Relaxed structures: BePo

One point defect at a time was put into BePo: Po-on-Be antisite; Po interstitial. The perfect cell has 32 atoms. In each cell the atoms and the lattice relaxed.

A neutral Po-on-Be antisite in BePo (F-43m), 32-atom cell, relaxed in r2SCAN:
{"group": "I-43m", "cell": {"a": 11.945}, "sites": [["Be", "6b", 0, 0, 0.5], ["Be", "24g", 0.0016, 0.2564, 0.7436], ["Po", "2a", 0, 0, 0], ["Po", "8c", 0.1515, 0.1515, 0.8485], ["Po", "24g", 0.1209, 0.1209, 0.3738]]}

A neutral Po-on-Be antisite in BePo (F-43m), 32-atom cell, relaxed in PBEsol:
{"group": "I-43m", "cell": {"a": 11.828}, "sites": [["Be", "6b", 0, 0, 0.5], ["Be", "24g", 0.0006, 0.2564, 0.7436], ["Po", "2a", 0, 0, 0], ["Po", "8c", 0.1517, 0.1517, 0.8483], ["Po", "24g", 0.1211, 0.1211, 0.3737]]}

A neutral Po interstitial in BePo (F-43m), 32-atom cell, spin-polarized, relaxed in r2SCAN:
{"group": "I-43m", "cell": {"a": 11.951}, "sites": [["Be", "8c", 0.2307, 0.2307, 0.7693], ["Be", "12d", 0, 0.25, 0.5], ["Be", "12e", 0, 0, 0.2449], ["Po", "2a", 0, 0, 0], ["Po", "8c", 0.1502, 0.1502, 0.1502], ["Po", "24g", 0.1204, 0.1204, 0.6269]]}

A neutral Po interstitial in BePo (F-43m), 32-atom cell, spin-polarized, relaxed in PBEsol (doubtful):
{"group": "I-43m", "cell": {"a": 11.823}, "sites": [["Be", "8c", 0.229, 0.229, 0.771], ["Be", "12d", 0, 0.25, 0.5], ["Be", "12e", 0, 0, 0.2413], ["Po", "2a", 0, 0, 0], ["Po", "8c", 0.1513, 0.1513, 0.1513], ["Po", "24g", 0.1197, 0.1197, 0.6271]]}
